Relaxed structures from a DFT study of W on Mo's site beside an adatom of H in free-standing monolayer 2H-MoS2

They can include metastable forms and reference structures, such as a clean host or a free molecule. Learned potentials proposed many of the starting structures, and made any amorphous part.

A slab (HMo35S72W, charge +2, net moment 1 μB), relaxed in r2SCAN+rVV10:
109
Lattice="19.0338 0 0 -9.5169 16.4837 0 0 0 19" pbc="T T F"
S 3.184 1.838 7.319
S 6.346 1.834 7.311
S 9.516 1.833 7.306
S 12.687 1.834 7.307
S 15.851 1.838 7.314
S -1.594 4.579 7.317
S 1.596 4.578 7.319
S 4.761 4.579 7.317
S 7.931 4.58 7.308
S 11.102 4.58 7.306
S 14.273 4.58 7.313
S -3.175 7.324 7.309
S 0.001 7.316 7.314
S 3.176 7.323 7.311
S 6.346 7.324 7.308
S 9.517 7.325 7.306
S 12.688 7.325 7.306
S -4.761 10.071 7.307
S -1.587 10.069 7.307
S 1.588 10.068 7.307
S 4.761 10.07 7.307
S 7.932 10.07 7.307
S 11.103 10.07 7.307
S -6.348 12.818 7.31
S -3.177 12.821 7.308
S 0 12.819 7.306
S 3.177 12.82 7.306
S 6.349 12.817 7.308
S 9.518 12.813 7.312
S -7.931 15.558 7.313
S -4.764 15.571 7.315
S -1.589 15.57 7.308
S 1.588 15.569 7.305
S 4.765 15.571 7.31
S 7.934 15.559 7.311
S 0.002 1.826 7.375
Mo 3.172 0.005 8.874
Mo 6.345 0.002 8.865
Mo 9.517 0.001 8.86
Mo 12.69 0.002 8.861
Mo 15.863 0.005 8.87
Mo 4.77 2.748 8.875
Mo 7.934 2.749 8.863
Mo 11.1 2.749 8.861
Mo 14.264 2.748 8.87
Mo 1.637 2.771 8.891
Mo 17.398 2.771 8.888
Mo -3.178 5.501 8.871
Mo 0.001 5.487 8.874
Mo 3.178 5.501 8.874
Mo 6.349 5.496 8.866
Mo 9.517 5.495 8.861
Mo 12.685 5.496 8.863
Mo -1.588 8.239 8.864
Mo 1.589 8.239 8.864
Mo 4.762 8.241 8.863
Mo 7.932 8.24 8.862
Mo 11.102 8.239 8.861
Mo 14.272 8.241 8.862
Mo -3.174 10.987 8.861
Mo 0.001 10.986 8.859
Mo 3.175 10.987 8.86
Mo 6.347 10.985 8.862
Mo 9.517 10.981 8.864
Mo 12.688 10.985 8.863
Mo -4.762 13.735 8.865
Mo -1.588 13.736 8.86
Mo 1.588 13.736 8.858
Mo 4.763 13.735 8.861
Mo 7.931 13.724 8.87
Mo 11.104 13.724 8.872
W 9.518 16.425 8.878
S -0.001 1.825 10.338
S 3.205 1.83 10.441
S 6.358 1.83 10.423
S 9.518 1.831 10.415
S 12.677 1.83 10.419
S 15.828 1.829 10.436
S -1.6 4.601 10.437
S 1.6 4.602 10.439
S 4.77 4.585 10.427
S 7.935 4.58 10.418
S 11.1 4.579 10.416
S 14.264 4.584 10.423
S -3.178 7.334 10.421
S 0 7.327 10.42
S 3.178 7.335 10.423
S 6.348 7.328 10.419
S 9.517 7.325 10.416
S 12.686 7.327 10.417
S -4.759 10.072 10.416
S -1.586 10.073 10.414
S 1.587 10.073 10.414
S 4.76 10.073 10.415
S 7.931 10.068 10.418
S 11.104 10.067 10.418
S -6.342 12.811 10.422
S -3.172 12.819 10.414
S 0.001 12.82 10.41
S 3.174 12.82 10.412
S 6.342 12.812 10.42
S 9.516 12.804 10.425
S -7.92 15.547 10.437
S 7.92 15.547 10.434
S -4.756 15.566 10.421
S -1.584 15.567 10.414
S 1.587 15.567 10.412
S 4.757 15.566 10.417
H -0.002 1.78 11.695

A slab (HMo35S72W, charge +1), relaxed in r2SCAN+rVV10:
109
Lattice="19.0338 0 0 -9.5169 16.4837 0 0 0 19" pbc="T T F"
S 3.187 1.838 7.321
S 6.35 1.833 7.315
S 9.517 1.832 7.312
S 12.685 1.833 7.317
S 15.847 1.838 7.324
S -1.596 4.581 7.325
S 1.596 4.582 7.324
S 4.763 4.581 7.321
S 7.932 4.58 7.313
S 11.102 4.58 7.314
S 14.271 4.581 7.323
S -3.176 7.326 7.317
S 0 7.32 7.321
S 3.176 7.327 7.316
S 6.347 7.325 7.313
S 9.517 7.325 7.312
S 12.687 7.325 7.313
S -4.76 10.071 7.312
S -1.587 10.07 7.313
S 1.587 10.071 7.313
S 4.76 10.072 7.312
S 7.931 10.069 7.312
S 11.103 10.069 7.312
S -6.347 12.815 7.314
S -3.175 12.82 7.312
S 0 12.819 7.311
S 3.175 12.82 7.313
S 6.346 12.815 7.315
S 9.516 12.81 7.317
S -7.93 15.556 7.316
S -4.761 15.57 7.317
S -1.586 15.568 7.312
S 1.587 15.568 7.313
S 4.762 15.57 7.32
S 7.93 15.556 7.317
S 0 1.826 7.376
Mo 3.174 0.004 8.877
Mo 6.347 0.001 8.871
Mo 9.517 0 8.869
Mo 12.687 0.001 8.873
Mo 15.861 0.004 8.88
Mo 4.772 2.748 8.879
Mo 7.935 2.749 8.87
Mo 11.099 2.749 8.871
Mo 14.262 2.748 8.881
Mo 1.638 2.77 8.893
Mo 17.397 2.77 8.895
Mo -3.178 5.502 8.881
Mo 0 5.489 8.881
Mo 3.179 5.502 8.88
Mo 6.35 5.497 8.872
Mo 9.517 5.495 8.87
Mo 12.684 5.497 8.874
Mo -1.589 8.241 8.873
Mo 1.589 8.241 8.872
Mo 4.762 8.242 8.871
Mo 7.932 8.24 8.869
Mo 11.102 8.24 8.869
Mo 14.271 8.242 8.871
Mo -3.174 10.988 8.868
Mo 0 10.987 8.868
Mo 3.173 10.988 8.869
Mo 6.345 10.985 8.87
Mo 9.517 10.98 8.871
Mo 12.688 10.985 8.869
Mo -4.761 13.734 8.87
Mo -1.587 13.736 8.867
Mo 1.587 13.736 8.868
Mo 4.761 13.734 8.872
Mo 7.929 13.723 8.877
Mo 11.104 13.723 8.876
W 9.517 16.423 8.88
S 0.002 1.823 10.335
S 3.207 1.83 10.443
S 6.359 1.83 10.43
S 9.517 1.83 10.427
S 12.674 1.83 10.432
S 15.827 1.829 10.446
S -1.6 4.602 10.445
S 1.601 4.601 10.443
S 4.772 4.586 10.433
S 7.935 4.58 10.428
S 11.098 4.58 10.429
S 14.262 4.586 10.435
S -3.178 7.337 10.432
S 0 7.329 10.429
S 3.179 7.336 10.431
S 6.348 7.328 10.428
S 9.517 7.325 10.426
S 12.685 7.328 10.428
S -4.759 10.073 10.426
S -1.587 10.075 10.426
S 1.586 10.075 10.426
S 4.759 10.073 10.426
S 7.93 10.067 10.427
S 11.104 10.068 10.427
S -6.341 12.81 10.429
S -3.172 12.819 10.424
S 0 12.82 10.423
S 3.172 12.819 10.425
S 6.341 12.81 10.43
S 9.517 12.802 10.432
S -7.92 15.547 10.439
S 7.921 15.547 10.441
S -4.755 15.565 10.427
S -1.585 15.566 10.425
S 1.584 15.565 10.426
S 4.755 15.565 10.429
H 0.006 1.767 11.689

A slab (HMo35S72W, charge +1), relaxed in r2SCAN+rVV10:
109
Lattice="19.0338 0 0 -9.5169 16.4837 0 0 0 19" pbc="T T F"
S -0.017 1.837 7.809
S 3.171 1.836 7.769
S 6.346 1.832 7.757
S 9.522 1.833 7.763
S 12.702 1.84 7.792
S 15.858 1.831 7.848
S -1.584 4.555 7.809
S 1.584 4.573 7.777
S 4.759 4.58 7.76
S 7.933 4.579 7.757
S 11.106 4.579 7.77
S 14.276 4.569 7.794
S -3.172 7.314 7.774
S 0.002 7.315 7.77
S 3.175 7.322 7.76
S 6.346 7.325 7.755
S 9.518 7.324 7.757
S 12.69 7.32 7.767
S -4.758 10.068 7.759
S -1.584 10.067 7.759
S 1.59 10.069 7.757
S 4.762 10.071 7.757
S 7.932 10.07 7.757
S 11.104 10.07 7.758
S -6.348 12.82 7.758
S -3.171 12.82 7.756
S 0.006 12.821 7.758
S 3.179 12.821 7.763
S 6.351 12.82 7.77
S 9.514 12.816 7.766
S -7.941 15.572 7.773
S -4.762 15.571 7.759
S -1.581 15.569 7.758
S 1.601 15.574 7.772
S 4.776 15.573 7.793
S 7.927 15.573 7.794
Mo 3.176 0.003 9.323
Mo 6.346 0 9.313
Mo 9.519 0.001 9.319
Mo 12.695 0 9.341
Mo 1.6 2.749 9.343
Mo 4.765 2.75 9.317
Mo 7.931 2.748 9.314
Mo 11.095 2.751 9.33
Mo 0.01 5.496 9.343
Mo 3.177 5.494 9.323
Mo 6.347 5.495 9.313
Mo 9.515 5.496 9.318
Mo 12.685 5.498 9.336
Mo 15.858 5.494 9.347
Mo -4.76 8.242 9.322
Mo -1.584 8.24 9.323
Mo 1.592 8.241 9.317
Mo 4.762 8.24 9.313
Mo 7.931 8.239 9.313
Mo 11.102 8.241 9.316
Mo -6.344 10.987 9.314
Mo -3.171 10.987 9.313
Mo 0.003 10.987 9.313
Mo 3.176 10.985 9.314
Mo 6.347 10.983 9.318
Mo 9.518 10.982 9.317
Mo -4.759 13.736 9.313
Mo -1.583 13.735 9.312
Mo 1.591 13.734 9.319
Mo 4.762 13.726 9.33
Mo 7.937 13.724 9.336
Mo 11.101 13.728 9.322
W 9.519 16.475 9.346
Mo 17.445 2.746 9.391
Mo 14.259 2.765 9.376
Mo 6.352 16.464 9.377
S 0.053 1.805 10.912
S 3.197 1.83 10.884
S 6.349 1.83 10.871
S 9.505 1.83 10.877
S 12.649 1.832 10.904
S -1.577 4.633 10.913
S 1.606 4.585 10.894
S 4.768 4.581 10.874
S 7.928 4.579 10.872
S 11.089 4.585 10.885
S 14.259 4.608 10.912
S -3.174 7.341 10.886
S 0.01 7.341 10.882
S 3.18 7.329 10.874
S 6.347 7.325 10.87
S 9.514 7.328 10.873
S 12.683 7.337 10.881
S -4.758 10.077 10.872
S -1.584 10.077 10.871
S 1.589 10.073 10.871
S 4.76 10.067 10.872
S 7.932 10.065 10.873
S 11.105 10.071 10.872
S -6.34 12.816 10.872
S -3.171 12.82 10.867
S 0 12.818 10.87
S 3.169 12.807 10.877
S 6.347 12.802 10.885
S 9.526 12.802 10.882
S 4.743 15.531 10.904
S 7.953 15.54 10.912
S -7.918 15.556 10.887
S -4.753 15.565 10.872
S -1.586 15.565 10.87
S 1.58 15.562 10.882
S 15.704 1.743 11.038
H 16.929 2.469 11.245

A slab (HMo35S72W, charge +1), relaxed in r2SCAN+rVV10:
109
Lattice="19.0338 0 0 -9.5169 16.4837 0 0 0 19" pbc="T T F"
S 0.001 1.82 7.795
S 3.176 1.835 7.773
S 6.347 1.833 7.762
S 9.52 1.832 7.765
S 12.693 1.829 7.783
S 15.858 1.813 7.812
S -1.584 4.567 7.779
S 1.589 4.572 7.771
S 4.761 4.579 7.762
S 7.932 4.578 7.761
S 11.103 4.576 7.766
S 14.275 4.571 7.775
S -3.172 7.32 7.765
S 0.002 7.321 7.764
S 3.175 7.324 7.763
S 6.346 7.325 7.763
S 9.516 7.324 7.763
S 12.689 7.323 7.763
S -4.762 10.074 7.764
S -1.585 10.073 7.762
S 1.591 10.073 7.764
S 4.764 10.074 7.772
S 7.929 10.072 7.775
S 11.1 10.073 7.768
S -6.358 12.827 7.777
S -3.176 12.823 7.764
S 0.005 12.823 7.765
S 3.184 12.824 7.78
S 6.355 12.825 7.798
S 9.504 12.821 7.796
S -7.944 15.577 7.794
S -4.762 15.571 7.768
S -1.584 15.57 7.763
S 1.595 15.572 7.775
S 4.778 15.579 7.813
S 7.937 15.568 7.85
Mo 3.183 0.009 9.334
Mo 6.347 0.002 9.32
Mo 9.516 0.002 9.323
Mo 12.683 0.004 9.348
Mo 7.932 2.748 9.319
Mo 11.1 2.748 9.329
Mo 1.597 2.75 9.339
Mo 4.765 2.751 9.323
Mo 14.266 2.752 9.348
Mo -3.172 5.493 9.328
Mo 0.005 5.493 9.327
Mo 3.176 5.494 9.321
Mo 6.347 5.494 9.318
Mo 9.516 5.493 9.319
Mo 12.686 5.495 9.323
Mo -4.759 8.241 9.319
Mo -1.585 8.24 9.318
Mo 1.589 8.24 9.319
Mo 4.76 8.238 9.322
Mo 7.931 8.236 9.323
Mo 11.103 8.237 9.32
Mo -3.173 10.989 9.318
Mo 0.002 10.989 9.318
Mo 3.174 10.985 9.327
Mo 6.345 10.982 9.34
Mo 9.518 10.976 9.335
Mo 12.688 10.988 9.325
Mo -4.76 13.739 9.324
Mo -1.586 13.737 9.319
Mo 1.587 13.737 9.328
Mo 11.097 13.734 9.346
W 0.02 0.019 9.374
Mo 15.862 0.004 9.393
Mo -1.585 2.748 9.351
Mo 4.763 13.731 9.351
Mo 7.926 13.71 9.38
S 3.192 1.841 10.89
S 6.35 1.833 10.877
S 9.511 1.833 10.88
S 12.672 1.84 10.9
S 0.017 1.854 10.915
S 15.853 1.889 10.918
S -1.582 4.593 10.891
S 1.596 4.588 10.885
S 4.765 4.582 10.878
S 7.931 4.578 10.876
S 11.098 4.583 10.88
S 14.268 4.596 10.888
S -3.172 7.33 10.877
S 0.002 7.329 10.877
S 3.173 7.325 10.877
S 6.345 7.32 10.878
S 9.518 7.321 10.877
S 12.689 7.327 10.877
S -4.756 10.072 10.876
S -1.586 10.073 10.873
S 1.583 10.069 10.877
S 4.753 10.06 10.885
S 7.932 10.054 10.89
S 11.111 10.06 10.883
S -6.338 12.816 10.887
S -3.171 12.82 10.875
S -0.004 12.818 10.877
S 3.162 12.809 10.89
S 6.33 12.791 10.917
S 9.536 12.78 10.909
S 4.71 15.547 10.916
S -7.894 15.572 10.907
S -4.746 15.57 10.882
S -1.587 15.568 10.876
S 1.569 15.566 10.888
S 8.089 15.481 11.035
H 6.86 16.211 11.239

A slab (HMo35S72W, net moment 1 μB), relaxed in r2SCAN+rVV10:
109
Lattice="19.0338 0 0 -9.5169 16.4837 0 0 0 19" pbc="T T F"
S -0.009 1.831 7.416
S 3.174 1.833 7.387
S 6.343 1.829 7.377
S 9.509 1.825 7.371
S 12.669 1.818 7.357
S 15.87 1.826 7.45
S -1.583 4.559 7.42
S 1.583 4.576 7.398
S 4.755 4.58 7.383
S 7.926 4.579 7.373
S 11.1 4.581 7.367
S 14.277 4.603 7.357
S -3.165 7.321 7.392
S 0.001 7.318 7.399
S 3.17 7.326 7.39
S 6.341 7.328 7.38
S 9.515 7.33 7.373
S 12.69 7.336 7.371
S -4.754 10.074 7.382
S -1.582 10.07 7.391
S 1.588 10.072 7.394
S 4.758 10.076 7.391
S 7.928 10.076 7.384
S 11.105 10.077 7.378
S -6.346 12.822 7.383
S -3.17 12.819 7.385
S 0.005 12.819 7.391
S 3.18 12.824 7.4
S 6.345 12.825 7.399
S 9.516 12.819 7.387
S -7.937 15.571 7.392
S -4.76 15.568 7.382
S -1.584 15.564 7.382
S 1.595 15.564 7.393
S 4.777 15.575 7.42
S 7.927 15.576 7.417
Mo 3.178 0.002 8.943
Mo 6.346 -0.002 8.936
Mo 9.516 0 8.937
Mo 4.764 2.747 8.938
Mo 7.93 2.747 8.93
Mo 11.093 2.746 8.921
Mo 14.229 2.774 8.88
Mo 3.174 5.494 8.946
Mo 6.345 5.495 8.934
Mo 9.515 5.496 8.924
Mo 12.686 5.504 8.922
Mo -4.759 8.242 8.937
Mo -1.585 8.241 8.95
Mo 1.588 8.241 8.95
Mo 4.759 8.241 8.943
Mo 7.931 8.241 8.934
Mo 11.103 8.243 8.93
Mo -6.342 10.988 8.936
Mo -3.171 10.988 8.941
Mo 0.001 10.989 8.948
Mo 6.346 10.988 8.947
Mo 9.52 10.985 8.939
Mo -4.758 13.736 8.939
Mo -1.585 13.736 8.942
Mo 11.103 13.73 8.944
Mo 12.692 0.002 8.953
Mo -1.575 2.74 9.004
Mo 1.602 2.746 8.954
Mo 0.003 5.49 8.963
Mo 15.861 5.491 8.953
Mo 3.174 10.988 8.95
Mo 1.587 13.736 8.95
Mo 4.763 13.736 8.963
Mo 7.939 13.723 8.955
W -9.508 16.479 8.962
Mo 6.356 16.478 9.004
S 0.039 1.822 10.524
S 3.193 1.83 10.502
S 6.351 1.831 10.49
S 9.515 1.836 10.487
S 12.686 1.848 10.481
S -1.588 4.597 10.527
S 1.599 4.579 10.512
S 4.767 4.579 10.495
S 7.935 4.579 10.485
S 11.1 4.58 10.475
S 14.26 4.574 10.481
S -3.179 7.328 10.501
S 0.002 7.33 10.509
S 3.177 7.326 10.502
S 6.349 7.323 10.492
S 9.519 7.323 10.485
S 12.685 7.325 10.487
S -4.759 10.072 10.494
S -1.588 10.075 10.503
S 1.587 10.073 10.505
S 4.761 10.069 10.502
S 7.935 10.066 10.495
S 11.107 10.068 10.491
S -6.341 12.816 10.495
S -3.173 12.821 10.496
S -0.003 12.821 10.503
S 3.169 12.817 10.509
S 6.351 12.81 10.513
S 9.528 12.804 10.503
S 7.959 15.54 10.524
S -7.918 15.561 10.507
S -4.753 15.567 10.495
S -1.586 15.57 10.494
S 1.581 15.573 10.501
S 4.742 15.561 10.527
S 15.962 1.774 10.685
H 16.832 1.269 11.643

A slab (HMo35S72W, net moment 1 μB), relaxed in r2SCAN+rVV10:
109
Lattice="19.0338 0 0 -9.5169 16.4837 0 0 0 19" pbc="T T F"
S 3.198 1.82 7.36
S 6.356 1.825 7.376
S 9.522 1.829 7.383
S 12.693 1.831 7.394
S 15.868 1.837 7.42
S -1.59 4.559 7.424
S 1.585 4.602 7.36
S 4.765 4.581 7.371
S 7.938 4.578 7.377
S 11.109 4.579 7.388
S 14.28 4.578 7.404
S -3.171 7.318 7.404
S -0.006 7.32 7.396
S 3.173 7.337 7.374
S 6.349 7.33 7.376
S 9.522 7.327 7.385
S 12.693 7.325 7.395
S -4.759 10.072 7.398
S -1.589 10.07 7.395
S 1.583 10.074 7.386
S 4.76 10.078 7.382
S 7.934 10.076 7.387
S 11.106 10.074 7.394
S -6.351 12.824 7.403
S -3.176 12.819 7.395
S -0.002 12.819 7.389
S 3.174 12.823 7.388
S 6.349 12.824 7.392
S 9.52 12.82 7.401
S -7.949 15.574 7.422
S -4.766 15.566 7.397
S -1.587 15.564 7.387
S 1.589 15.567 7.388
S 4.765 15.571 7.397
S 7.943 15.575 7.42
S -0.01 1.823 7.455
Mo 6.347 0 8.942
Mo 9.517 -0.001 8.941
Mo 4.772 2.746 8.926
Mo 7.935 2.746 8.934
Mo 11.101 2.746 8.944
Mo 1.64 2.772 8.884
Mo 3.177 5.505 8.924
Mo 6.349 5.496 8.928
Mo 9.518 5.494 8.939
Mo 1.589 8.242 8.94
Mo 4.761 8.244 8.933
Mo 7.932 8.241 8.938
Mo 11.104 8.241 8.947
Mo 0 10.989 8.946
Mo 3.173 10.989 8.94
Mo 6.344 10.988 8.942
Mo -1.586 13.736 8.946
Mo 1.586 13.735 8.943
Mo 4.759 13.735 8.948
Mo 3.171 16.482 8.949
Mo 3.171 0.006 8.957
Mo 15.853 -0.001 8.968
Mo 14.265 2.748 8.961
Mo 17.429 2.74 9.007
Mo 0.002 5.49 8.956
Mo 12.689 5.495 8.952
Mo 15.861 5.492 8.968
Mo -4.758 8.241 8.954
Mo -1.585 8.242 8.954
Mo -6.344 10.988 8.954
Mo -3.172 10.989 8.952
Mo 9.517 10.985 8.951
Mo -4.759 13.737 8.954
Mo 7.931 13.724 8.959
Mo 11.099 13.731 8.966
W 9.508 16.473 9.003
S 3.18 1.848 10.487
S 6.349 1.836 10.492
S 9.513 1.831 10.496
S 12.674 1.828 10.507
S 15.823 1.827 10.53
S -1.583 4.596 10.531
S 1.605 4.572 10.483
S 4.763 4.582 10.478
S 7.929 4.579 10.489
S 11.097 4.578 10.5
S 14.265 4.581 10.517
S -3.172 7.331 10.514
S 0.009 7.327 10.504
S 3.179 7.326 10.49
S 6.344 7.323 10.489
S 9.514 7.323 10.497
S 12.686 7.326 10.507
S -4.757 10.073 10.509
S -1.582 10.075 10.507
S 1.589 10.072 10.498
S 4.758 10.069 10.494
S 7.927 10.066 10.499
S 11.103 10.068 10.507
S -6.341 12.817 10.514
S -3.169 12.822 10.507
S 0.001 12.82 10.501
S 3.17 12.817 10.499
S 6.338 12.809 10.506
S 9.515 12.805 10.517
S 7.913 15.541 10.528
S -7.917 15.561 10.531
S -4.753 15.573 10.506
S -1.586 15.569 10.499
S 1.582 15.565 10.5
S 4.747 15.56 10.512
S -0.098 1.77 10.68
H 18.06 1.27 11.64

A slab (HMo35S72W, net moment 1 μB), relaxed in r2SCAN+rVV10:
109
Lattice="19.0338 0 0 -9.5169 16.4837 0 0 0 19" pbc="T T F"
S 0.028 1.806 7.661
S 3.189 1.827 7.67
S 6.354 1.828 7.678
S 9.526 1.829 7.695
S 12.709 1.836 7.742
S -1.589 4.609 7.659
S 1.593 4.579 7.667
S 4.768 4.58 7.672
S 7.94 4.579 7.685
S 11.113 4.577 7.709
S 14.272 4.551 7.74
S -3.18 7.32 7.698
S 0.002 7.337 7.672
S 3.178 7.331 7.672
S 6.352 7.329 7.681
S 9.523 7.325 7.694
S 12.692 7.316 7.707
S -4.76 10.07 7.694
S -1.588 10.074 7.684
S 1.589 10.079 7.679
S 4.765 10.079 7.686
S 7.934 10.075 7.694
S 11.104 10.071 7.698
S -6.349 12.818 7.693
S -3.173 12.819 7.687
S 0.004 12.824 7.687
S 3.178 12.827 7.696
S 6.351 12.828 7.709
S 9.511 12.821 7.706
S -7.942 15.563 7.698
S -4.758 15.564 7.683
S -1.58 15.567 7.687
S 1.601 15.574 7.708
S 4.777 15.583 7.742
S 7.91 15.577 7.739
S 15.848 1.826 7.793
Mo 3.179 0.004 9.238
Mo 1.608 2.744 9.222
Mo 4.767 2.748 9.229
Mo 7.93 2.746 9.241
Mo -1.531 2.781 9.174
Mo 0.008 5.505 9.222
Mo 3.179 5.496 9.223
Mo 6.348 5.495 9.234
Mo -1.582 8.243 9.239
Mo 1.59 8.244 9.23
Mo 4.761 8.242 9.234
Mo 7.932 8.24 9.245
Mo -3.171 10.989 9.244
Mo 0.001 10.989 9.238
Mo 3.173 10.986 9.242
Mo -4.758 13.736 9.243
Mo -1.586 13.735 9.242
Mo -3.171 16.482 9.238
Mo 11.092 2.747 9.267
Mo 14.257 2.75 9.342
Mo -3.173 5.495 9.263
Mo 9.517 5.495 9.252
Mo 12.688 5.494 9.277
Mo -4.757 8.244 9.255
Mo 11.104 8.24 9.255
Mo -6.342 10.989 9.251
Mo 6.347 10.986 9.252
Mo 9.518 10.985 9.255
Mo 1.586 13.734 9.252
Mo 4.757 13.725 9.268
Mo 7.934 13.73 9.277
Mo 11.105 13.73 9.255
Mo -0.001 16.481 9.252
Mo 3.169 16.48 9.287
Mo 6.341 16.471 9.342
W 9.516 16.479 9.263
S 0.017 1.838 10.785
S 3.184 1.838 10.788
S 6.342 1.831 10.792
S 9.497 1.828 10.809
S -1.568 4.585 10.785
S 1.595 4.58 10.774
S 4.759 4.58 10.784
S 7.923 4.578 10.798
S 11.089 4.583 10.822
S 14.277 4.609 10.848
S -3.163 7.335 10.806
S 0.01 7.327 10.787
S 3.174 7.323 10.784
S 6.342 7.323 10.793
S 9.513 7.326 10.806
S 12.689 7.336 10.817
S -4.753 10.078 10.807
S -1.582 10.073 10.796
S 1.586 10.068 10.792
S 4.756 10.065 10.798
S 7.931 10.066 10.807
S 11.107 10.072 10.809
S -6.338 12.821 10.807
S -3.171 12.821 10.798
S -0.004 12.814 10.8
S 3.162 12.803 10.809
S 6.345 12.804 10.822
S 9.528 12.808 10.818
S -7.92 15.57 10.806
S -4.756 15.571 10.796
S -1.592 15.565 10.8
S 1.569 15.556 10.82
S 7.963 15.552 10.849
S 12.627 1.828 10.85
S 4.729 15.516 10.85
S 15.566 1.661 11.164
H 16.727 2.342 11.341

A slab (HMo35S72W, net moment 1 μB), relaxed in r2SCAN+rVV10:
109
Lattice="19.0338 0 0 -9.5169 16.4837 0 0 0 19" pbc="T T F"
S 3.215 1.828 7.327
S 6.361 1.827 7.335
S 9.517 1.826 7.333
S 12.673 1.827 7.335
S 15.818 1.828 7.327
S -1.597 4.59 7.346
S 1.597 4.59 7.346
S 4.77 4.576 7.344
S 7.935 4.578 7.336
S 11.099 4.578 7.336
S 14.264 4.576 7.344
S -3.178 7.327 7.341
S 0 7.324 7.343
S 3.178 7.327 7.341
S 6.347 7.326 7.336
S 9.517 7.326 7.335
S 12.687 7.326 7.336
S -4.76 10.073 7.335
S -1.586 10.072 7.336
S 1.587 10.072 7.336
S 4.76 10.073 7.335
S 7.932 10.071 7.334
S 11.102 10.071 7.334
S -6.345 12.818 7.336
S -3.173 12.818 7.333
S 0 12.817 7.333
S 3.173 12.818 7.334
S 6.345 12.818 7.336
S 9.517 12.814 7.34
S -7.929 15.563 7.335
S -4.755 15.565 7.339
S -1.584 15.563 7.333
S 1.584 15.563 7.333
S 4.755 15.565 7.34
S 7.929 15.563 7.335
S 0 1.855 7.417
Mo 3.182 0.004 8.896
Mo 15.852 0.004 8.896
Mo 4.786 2.737 8.899
Mo 7.941 2.743 8.891
Mo 11.093 2.743 8.891
Mo 14.248 2.737 8.899
Mo 1.705 2.768 8.908
Mo 17.329 2.768 8.909
Mo 0 5.501 8.901
Mo 3.187 5.5 8.9
Mo 6.352 5.496 8.893
Mo 9.517 5.495 8.891
Mo 12.682 5.496 8.894
Mo 15.847 5.5 8.9
Mo -1.585 8.245 8.894
Mo 1.585 8.245 8.894
Mo 4.765 8.245 8.892
Mo 7.932 8.242 8.891
Mo 11.102 8.242 8.891
Mo 14.269 8.245 8.892
Mo -3.173 10.989 8.89
Mo 0 10.989 8.89
Mo 3.174 10.989 8.89
Mo 6.347 10.987 8.891
Mo 9.517 10.983 8.892
Mo 12.687 10.987 8.891
Mo -4.756 13.731 8.891
Mo -1.586 13.732 8.889
Mo 1.586 13.732 8.889
Mo 4.756 13.731 8.891
Mo 7.929 13.728 8.896
Mo 11.105 13.728 8.896
W 9.517 16.429 8.894
Mo -3.164 16.48 8.892
Mo 0 16.479 8.89
Mo 3.164 16.48 8.892
S 0 1.856 10.322
S 9.517 1.825 10.448
S 7.937 4.578 10.447
S 11.097 4.578 10.447
S -3.18 7.335 10.449
S 0 7.332 10.449
S 3.18 7.335 10.448
S 6.349 7.328 10.447
S 9.517 7.326 10.446
S 12.685 7.328 10.447
S -4.76 10.074 10.446
S -1.586 10.076 10.446
S 1.587 10.076 10.446
S 4.76 10.074 10.446
S 7.931 10.07 10.447
S 11.103 10.07 10.447
S -6.341 12.815 10.448
S -3.171 12.818 10.446
S 0 12.818 10.445
S 3.171 12.818 10.446
S 6.341 12.815 10.448
S 9.517 12.808 10.449
S -4.75 15.56 10.446
S -1.582 15.561 10.446
S 1.582 15.561 10.446
S 4.75 15.56 10.446
S 3.231 1.818 10.474
S 6.369 1.824 10.452
S 12.665 1.824 10.452
S 15.803 1.818 10.475
S -1.604 4.605 10.459
S 1.604 4.605 10.459
S 4.778 4.579 10.451
S 14.256 4.579 10.451
S -7.923 15.557 10.455
S 7.923 15.557 10.455
H 0.001 1.768 11.673
